Relaxed structures from a DFT study of one Ir atom on free-standing pristine monolayer 1T-HfSe2

They can include metastable forms and reference structures, such as a clean host or a free molecule. Learned potentials proposed many of the starting structures, and made any amorphous part.

A slab (Hf16IrSe32, net moment 3 μB), relaxed in r2SCAN+rVV10:
49
Lattice="15.019 0 0 -7.5095 13.0068 0 0 0 17" pbc="T T F"
Se 4.699 2.703 6.784
Se 8.44 2.703 6.785
Se -0.941 5.977 6.843
Se 2.796 5.972 6.823
Se 6.569 5.958 6.769
Se 10.341 5.974 6.823
Se -2.825 9.222 6.849
Se 0.942 9.222 6.848
Se -0.943 12.436 6.845
Se 6.569 12.458 6.753
Se 0.899 2.699 6.856
Se 12.239 2.699 6.858
Se 4.697 9.277 6.875
Se 8.442 9.279 6.878
Se -4.727 12.451 6.863
Se 2.847 12.452 6.863
Hf 2.823 1.623 8.323
Hf 10.311 1.62 8.324
Hf 6.567 8.062 8.292
Hf 6.569 1.631 8.367
Hf 14.08 1.56 8.442
Hf 0.932 4.877 8.395
Hf 4.66 4.871 8.354
Hf 8.48 4.875 8.353
Hf 12.205 4.872 8.395
Hf -0.944 8.129 8.409
Hf 2.815 8.15 8.4
Hf -4.696 8.151 8.404
Hf -2.822 11.393 8.414
Hf 0.943 11.387 8.41
Hf 4.754 11.423 8.469
Hf 8.388 11.425 8.469
Se 4.691 0.567 9.936
Se 8.448 0.567 9.935
Se 2.841 3.817 9.923
Se 6.569 3.789 9.893
Se 10.296 3.819 9.924
Se 4.712 7.025 9.91
Se 8.426 7.024 9.911
Se -0.942 3.788 9.956
Se -2.82 7.049 9.955
Se 0.939 7.048 9.954
Se -4.703 10.291 9.97
Se -0.94 10.308 9.964
Se 2.819 10.291 9.969
Se 1.095 0.693 10.088
Se 12.044 0.69 10.088
Se 6.563 10.002 10.213
Ir 6.571 12.368 10.247

A slab (Hf16IrSe32, net moment 1 μB), relaxed in r2SCAN+rVV10:
49
Lattice="15.019 0 0 -7.5095 13.0068 0 0 0 17" pbc="T T F"
Se 6.378 12.578 6.436
Se 8.491 8.996 6.547
Se -4.486 12.539 6.549
Se 0.927 2.742 6.658
Se 4.717 2.737 6.723
Se 12.125 2.762 6.68
Se 6.56 5.928 6.722
Se -0.988 6.028 6.738
Se 2.811 5.965 6.7
Se 0.858 9.225 6.737
Se 4.66 9.21 6.657
Se 2.733 12.508 6.68
Se 8.388 2.745 6.765
Se 10.29 6.076 6.882
Se -2.946 9.289 6.948
Se -1.055 12.44 6.882
Hf 8.436 11.388 7.5
Hf 2.821 1.644 8.2
Hf 14.027 1.657 8.152
Hf 0.904 4.892 8.231
Hf 6.559 8.117 8.197
Hf 2.787 8.154 8.231
Hf 4.641 11.413 8.151
Hf 6.555 1.64 8.342
Hf 10.305 1.638 8.271
Hf 4.665 4.895 8.297
Hf 8.429 4.885 8.342
Hf 12.146 4.92 8.288
Hf 0.874 11.411 8.289
Hf -0.958 8.142 8.364
Hf -4.772 8.278 8.582
Hf -2.984 11.377 8.581
Se 0.898 0.433 9.627
Se 6.649 10.389 9.622
Se 12.203 0.543 9.754
Se -0.926 3.728 9.775
Se 2.766 3.792 9.794
Se 0.952 7.039 9.836
Se 4.672 7.092 9.793
Se 2.881 10.321 9.775
Ir -5.934 11.016 9.839
Se 4.601 0.648 9.914
Se 8.447 0.561 9.865
Se 6.527 3.82 9.889
Se 10.31 3.787 9.864
Se -2.775 6.954 9.925
Se 8.311 7.075 9.913
Se -0.839 10.31 9.925
Se -4.012 9.905 10.564

A slab (Hf16IrSe32, net moment 1 μB), relaxed in r2SCAN+rVV10:
49
Lattice="15.019 0 0 -7.5095 13.0068 0 0 0 17" pbc="T T F"
Se 4.842 2.798 6.434
Se 0.691 2.761 6.548
Se -4.777 12.226 6.548
Se 8.491 2.729 6.68
Se -1.005 5.968 6.719
Se 2.787 5.973 6.653
Se 6.608 5.989 6.675
Se -2.847 9.158 6.72
Se 0.902 9.196 6.698
Se 4.702 9.259 6.734
Se -0.947 12.438 6.657
Se 2.856 12.454 6.737
Se 10.345 5.974 6.763
Se 12.282 2.661 6.884
Se 8.443 9.303 6.877
Se 6.659 12.52 6.948
Hf 2.786 1.608 7.502
Hf 6.58 1.635 8.149
Hf 4.706 4.888 8.146
Hf 0.891 4.874 8.193
Hf 2.809 8.123 8.227
Hf -2.844 11.343 8.197
Hf 0.928 11.384 8.231
Hf 10.35 1.634 8.288
Hf 8.427 4.867 8.269
Hf 12.178 4.868 8.34
Hf -0.951 8.124 8.295
Hf 6.586 8.149 8.283
Hf 10.304 8.112 8.34
Hf 4.672 11.371 8.363
Hf -0.804 1.596 8.589
Hf -6.534 11.501 8.576
Se 4.568 0.613 9.621
Se 2.814 3.666 9.626
Se 8.342 0.544 9.774
Ir 2.127 1.25 9.841
Se 6.527 3.772 9.751
Se 0.948 7.023 9.79
Se 4.639 6.957 9.77
Se -0.957 10.321 9.793
Se 2.762 10.268 9.835
Se 12.065 0.532 9.925
Se 10.286 3.791 9.863
Se -0.886 3.881 9.912
Se -2.813 7.05 9.887
Se 8.422 7.016 9.861
Se 6.487 10.178 9.922
Se -4.598 10.304 9.911
Se 0.223 0.111 10.566

A slab (Hf16IrSe32, net moment 3 μB), relaxed in r2SCAN+rVV10:
49
Lattice="15.019 0 0 -7.5095 13.0068 0 0 0 17" pbc="T T F"
Se 4.683 2.706 6.834
Se 8.454 2.704 6.831
Se 6.569 5.975 6.831
Se 0.922 2.735 6.913
Se 12.22 2.738 6.912
Se -0.938 5.958 6.913
Se 2.784 5.978 6.876
Se 10.353 5.977 6.872
Se -2.823 9.215 6.912
Se 0.944 9.219 6.914
Se 4.657 9.215 6.912
Se 8.48 9.217 6.912
Se -4.679 12.44 6.912
Se -0.941 12.432 6.875
Se 2.802 12.439 6.912
Se 6.569 12.463 7.196
Hf 2.811 1.626 8.434
Hf 6.571 1.641 8.382
Hf 10.319 1.622 8.428
Hf 4.697 4.868 8.38
Hf 8.437 4.876 8.379
Hf -0.944 8.128 8.425
Hf 6.566 8.127 8.427
Hf -0.939 1.826 8.532
Hf 0.964 4.912 8.477
Hf 12.166 4.904 8.474
Hf 2.808 8.097 8.477
Hf 10.333 8.097 8.473
Hf -6.407 11.285 8.536
Hf 4.523 11.288 8.54
Hf -2.782 11.399 8.475
Hf 0.895 11.389 8.475
Ir 6.566 12.471 9.777
Se 6.569 3.795 9.943
Se 4.734 0.566 9.981
Se 8.407 0.57 9.979
Se 2.859 3.821 9.981
Se 10.281 3.821 9.978
Se 4.696 7 9.979
Se 8.444 6.997 9.977
Se -2.804 7.055 10.028
Se 0.923 7.052 10.03
Se -0.939 10.284 10.03
Se -0.942 3.889 10.099
Se -4.611 10.247 10.099
Se 2.729 10.247 10.102
Se 1.159 0.668 10.169
Se 11.976 0.667 10.168
Se 6.573 10.047 10.163

A slab (Hf16IrSe32, net moment 3 μB), relaxed in r2SCAN+rVV10:
49
Lattice="15.019 0 0 -7.5095 13.0068 0 0 0 17" pbc="T T F"
Se 1.254 2.795 6.615
Se 11.886 2.795 6.613
Se -0.94 6 6.757
Se 2.898 6.001 6.833
Se 10.238 6 6.831
Se 8.417 2.693 6.949
Se 6.567 5.977 6.935
Se -2.861 9.242 6.866
Se 0.98 9.242 6.867
Se -0.941 12.447 6.913
Se 4.717 2.692 6.953
Se 4.717 9.247 6.999
Se 8.42 9.247 6.999
Se -4.784 12.445 6.988
Se 2.902 12.444 6.986
Se 6.569 12.357 7.016
Hf -0.94 2.066 7.638
Hf 1.016 4.987 8.31
Hf 12.119 4.984 8.307
Hf -0.942 8.132 8.334
Hf 2.785 1.589 8.497
Hf 6.567 1.633 8.485
Hf 10.343 1.59 8.49
Hf 4.702 4.867 8.472
Hf 8.433 4.87 8.471
Hf 6.568 8.114 8.54
Hf 2.855 8.185 8.465
Hf 10.283 8.185 8.463
Hf -2.806 11.374 8.466
Hf 0.924 11.372 8.465
Hf -6.584 11.42 8.694
Hf 4.705 11.423 8.693
Ir 14.086 0.408 9.449
Se -0.942 3.678 9.641
Se -2.768 7.005 9.929
Se 0.886 7.006 9.931
Se 4.713 0.53 10.018
Se 8.426 0.532 10.016
Se 2.734 3.83 9.96
Se 6.569 3.796 10.048
Se 10.402 3.83 9.957
Se 8.479 7.01 10.05
Se -0.94 10.255 9.991
Se 4.658 7.011 10.051
Se -4.6 10.214 10.088
Se 2.72 10.218 10.088
Se 6.568 10.182 10.186
Se 1.323 0.414 10.388
Se 11.823 0.421 10.377

A slab (Hf16IrSe32, net moment 3 μB), relaxed in r2SCAN+rVV10:
49
Lattice="15.019 0 0 -7.5095 13.0068 0 0 0 17" pbc="T T F"
Se 4.777 8.901 6.613
Se 2.585 12.697 6.616
Se 2.824 5.87 6.831
Se 0.905 9.197 6.759
Se -1.015 12.519 6.833
Se 4.68 2.703 6.934
Se -0.943 5.912 6.866
Se 6.599 5.946 6.948
Se 10.34 5.972 6.912
Se -2.863 9.238 6.866
Se 12.265 2.645 6.988
Se 0.921 2.672 6.999
Se 8.449 2.742 6.952
Se 8.422 9.303 6.986
Se -4.738 12.472 6.999
Se 6.663 12.52 7.016
Hf 4.311 11.162 7.642
Hf 2.761 8.007 8.308
Hf -0.945 8.127 8.335
Hf 0.802 11.397 8.313
Hf 2.828 1.635 8.539
Hf 6.572 1.643 8.473
Hf 10.369 1.621 8.495
Hf 0.911 4.817 8.464
Hf -2.817 4.893 8.466
Hf 4.706 4.872 8.47
Hf 8.444 4.876 8.485
Hf -4.682 8.127 8.464
Hf 6.59 8.165 8.488
Hf -2.886 11.392 8.464
Hf 14.051 1.598 8.695
Hf 8.404 11.374 8.696
Ir 5.745 12 9.452
Se 2.914 10.354 9.645
Se 0.948 7.111 9.93
Se -0.882 10.275 9.932
Se 8.456 0.458 9.96
Se 2.829 3.843 10.049
Se 6.567 3.794 10.047
Se 10.324 3.82 10.017
Se 8.466 7.035 10.016
Se -2.781 7.069 9.991
Se 4.623 7.097 9.956
Se 4.739 0.532 10.05
Se -0.916 3.919 10.088
Se -4.578 10.257 10.088
Se 1.04 0.604 10.187
Se 12.118 0.943 10.387
Se 6.863 10.03 10.377

A slab (Hf16IrSe32, net moment 3 μB), relaxed in r2SCAN+rVV10:
49
Lattice="15.019 0 0 -7.5095 13.0068 0 0 0 17" pbc="T T F"
Se 6.209 12.256 6.286
Se 4.653 2.689 7.33
Se 0.962 9.229 7.317
Se 4.796 9.181 7.315
Se 2.838 12.572 7.315
Se 0.787 2.691 7.428
Se 8.445 2.747 7.39
Se 6.6 5.944 7.391
Se -0.966 5.96 7.428
Se 2.789 5.951 7.351
Se -2.833 9.193 7.427
Se -4.787 12.347 7.428
Se -0.964 12.45 7.351
Se 12.232 2.779 7.51
Se 10.324 5.962 7.466
Se 8.52 9.208 7.511
Ir 0.079 0.046 8.008
Hf 5.093 11.613 8.55
Hf 2.704 1.565 8.868
Hf 6.516 1.618 8.883
Hf 4.655 4.836 8.883
Hf -0.877 8.168 8.909
Hf 2.88 8.224 8.885
Hf 1.048 11.391 8.885
Hf 10.254 1.632 8.95
Hf 0.971 4.929 8.953
Hf 8.42 4.864 9.029
Hf -4.634 8.069 9.05
Hf 6.54 8.066 8.952
Hf -2.759 11.39 8.953
Hf -2.843 4.961 9.051
Hf 13.85 1.893 9.325
Hf 8.561 11.05 9.326
Se 2.949 10.376 10.314
Se 12.107 0.45 10.511
Se 0.911 0.528 10.473
Se 8.414 0.539 10.467
Se 4.67 0.554 10.457
Se 2.814 3.771 10.457
Se 6.505 3.757 10.486
Se 4.671 7.02 10.468
Se 1.002 7.099 10.462
Se -0.863 10.33 10.461
Se 6.441 10.263 10.512
Se 10.3 3.793 10.558
Se 8.433 7.025 10.558
Se -2.73 7.097 10.584
Se -0.92 4.034 10.714
Se -4.477 10.196 10.714

A slab (Hf16IrSe32, net moment 3 μB), relaxed in r2SCAN+rVV10:
49
Lattice="15.019 0 0 -7.5095 13.0068 0 0 0 17" pbc="T T F"
Se -4.476 12.593 6.644
Se 8.521 8.998 6.71
Se 6.419 12.639 6.71
Se 8.481 2.731 6.824
Se 0.898 2.702 6.896
Se 12.112 2.734 6.882
Se 10.298 5.874 6.882
Se -0.907 5.982 6.888
Se 2.862 5.967 6.93
Se 6.58 5.956 6.946
Se -2.845 9.184 6.896
Se 0.965 9.255 6.931
Se 2.814 12.479 6.946
Se 4.746 9.245 6.953
Se 4.627 2.642 7.077
Se -1.033 12.445 7.077
Hf -6.556 11.392 7.614
Hf 6.765 1.74 8.326
Hf -0.976 1.741 8.423
Hf -2.801 4.889 8.434
Hf -4.617 8.044 8.424
Hf 2.623 1.527 8.55
Hf 10.365 1.637 8.517
Hf 4.674 4.825 8.536
Hf 0.971 4.938 8.465
Hf 8.476 4.91 8.517
Hf -0.873 8.131 8.466
Hf 6.637 8.089 8.454
Hf 2.876 8.166 8.482
Hf -3 11.267 8.55
Hf 0.882 11.393 8.536
Hf 4.691 11.462 8.453
Se 7 10.547 9.785
Ir -5.744 11.86 9.913
Se 12.181 0.547 10.05
Se 8.39 0.59 10.047
Se 6.58 3.723 10.047
Se 2.806 3.809 10.046
Se 10.36 3.815 10.036
Se -0.956 3.859 9.999
Se -2.77 7.002 9.999
Se 4.765 7.113 10.038
Se -0.932 10.284 10.047
Se 2.909 10.329 10.038
Se 8.44 7.027 10.05
Se 0.966 7.063 10.05
Se 0.684 1.004 10.316
Se -4.422 9.848 10.318
Se 3.927 0.101 10.356

A slab (Hf16IrSe32, net moment 3 μB), relaxed in r2SCAN+rVV10:
49
Lattice="15.019 0 0 -7.5095 13.0068 0 0 0 17" pbc="T T F"
Se 8.359 8.943 6.561
Se -4.463 12.719 6.602
Se -2.79 9.219 6.722
Se -0.946 5.934 6.828
Se 10.296 5.88 6.775
Se 0.97 9.259 6.834
Se -0.879 12.523 6.814
Se 4.654 2.734 6.936
Se 8.434 2.693 6.893
Se 6.521 5.933 6.873
Se 2.778 5.977 6.874
Se 4.691 9.313 6.928
Se 0.867 2.655 6.971
Se 12.205 2.691 6.958
Se 2.848 12.485 6.964
Se 6.472 12.535 6.988
Hf -6.195 11.196 7.623
Hf 10.347 8.029 8.244
Hf -0.961 8.133 8.303
Hf -2.689 11.403 8.302
Hf 6.55 1.651 8.448
Hf 12.204 4.837 8.417
Hf 0.928 4.923 8.439
Hf 4.663 4.851 8.442
Hf 8.42 4.881 8.41
Hf 6.507 8.113 8.394
Hf 2.792 8.151 8.418
Hf 0.998 11.397 8.437
Hf 2.711 1.591 8.516
Hf 10.294 1.641 8.499
Hf -0.929 1.656 8.664
Hf 4.746 11.401 8.652
Ir 7.44 12.138 9.427
Se -4.807 10.351 9.617
Se 4.667 0.464 9.948
Se -2.854 7.133 9.882
Se 8.491 7.097 9.889
Se -0.998 10.285 9.91
Se 8.393 0.548 10.021
Se 6.557 3.81 10.004
Se 2.804 3.859 9.997
Se 10.291 3.86 9.999
Se 0.891 7.088 9.957
Se 4.679 7.061 9.964
Se 2.712 10.265 10.05
Se 12.082 0.609 10.149
Se -0.998 3.959 10.057
Se 6.364 10.081 10.24
Se 0.992 1.061 10.439

A slab (Hf16IrSe32, net moment 3 μB), relaxed in r2SCAN+rVV10:
49
Lattice="15.019 0 0 -7.5095 13.0068 0 0 0 17" pbc="T T F"
Se 6.276 12.107 6.28
Se 4.658 2.695 7.305
Se 2.77 5.94 7.339
Se 0.956 9.225 7.303
Se 4.772 9.181 7.287
Se -0.946 12.458 7.324
Se 2.822 12.584 7.301
Se 0.767 2.67 7.423
Se 8.444 2.748 7.376
Se -0.968 5.945 7.425
Se 6.593 5.942 7.363
Se 10.325 5.951 7.445
Se -2.821 9.18 7.394
Se 8.522 9.192 7.445
Se -4.731 12.348 7.367
Se 12.229 2.77 7.521
Ir 0.027 0.123 7.964
Hf 5.05 11.628 8.527
Hf 2.712 1.557 8.825
Hf 6.512 1.626 8.866
Hf 10.233 1.646 8.95
Hf 4.652 4.844 8.866
Hf 6.538 8.087 8.91
Hf -0.884 8.169 8.895
Hf 2.872 8.218 8.87
Hf -2.748 11.396 8.908
Hf 1.042 11.391 8.869
Hf 0.963 4.926 8.959
Hf 8.412 4.883 9.007
Hf -4.635 8.072 9.007
Hf -2.845 4.956 9.051
Hf 8.586 11.087 9.202
Hf 13.807 1.873 9.367
Se 2.948 10.372 10.295
Se 0.915 0.521 10.43
Se 4.668 0.543 10.43
Se 2.818 3.753 10.434
Se 4.679 7.028 10.441
Se -0.867 10.328 10.442
Se 6.471 10.292 10.435
Se 12.069 0.431 10.528
Se 8.4 0.535 10.458
Se 6.5 3.761 10.466
Se 8.427 7.041 10.524
Se 0.998 7.095 10.455
Se 10.282 3.801 10.552
Se -2.747 7.111 10.565
Se -4.507 10.216 10.648
Se -0.931 4.043 10.72
